Relaxed point defects in CaPd2As2 (Pccn)

Each is one defect in a periodic cell, named by the atoms that it adds and removes. Nearby atoms may have rearranged, and its site needn't be the most stable one. Unless it was free, the lattice is the bulk crystal's, which may come from another functional.

One interstitial H atom (As16Ca8HPd16), relaxed in r2SCAN with the lattice free:
41
Lattice="8.7886 -0.0193 0.0381 -4.3566 0.0079 8.6504 -8.7291 -10.0188 8.6333" pbc="T T T"
Pd 8.034 -0.023 1.244
Pd 5.841 -0.053 3.137
Pd 1.471 -0.026 3.096
Ca -1.102 -2.465 3.194
Ca 3.421 -2.392 3.262
As -3.045 -3.73 5.239
As 1.394 -3.777 5.305
As 0.909 -1.302 5.273
As 5.287 -1.271 5.331
Pd -0.735 -5.062 5.538
Pd 3.629 -5.068 5.559
Pd -2.937 -5.013 7.381
Pd 0.806 -0.044 7.435
Pd 1.441 -5.01 7.467
Ca -1.069 -2.52 7.518
Ca 3.268 -2.484 7.482
Pd -3.579 -0.015 7.456
As -1.287 -8.754 7.728
As -5.675 -8.745 7.699
As -5.22 -6.288 7.687
As -0.822 -6.284 7.732
As -3.62 -3.718 9.434
As 0.89 -3.726 9.617
As -2.985 -1.29 9.601
As 1.393 -1.272 9.61
Ca -7.645 -7.518 9.765
Ca -3.241 -7.5 9.788
Pd -5.075 -9.959 9.865
Pd -5.792 -5.043 9.852
Pd -1.44 -4.972 9.92
H -2.092 -4.225 11.298
Pd -7.972 -4.992 11.724
Pd -3.644 -4.808 11.734
As -9.512 -8.839 12.026
As -5.159 -8.716 12.035
As -5.712 -6.254 12.03
As -1.202 -6.45 12.055
Ca -7.608 -7.527 14.098
Ca -3.219 -7.519 14.126
Pd -10.123 -9.98 14.198
Pd -5.716 -9.976 14.209
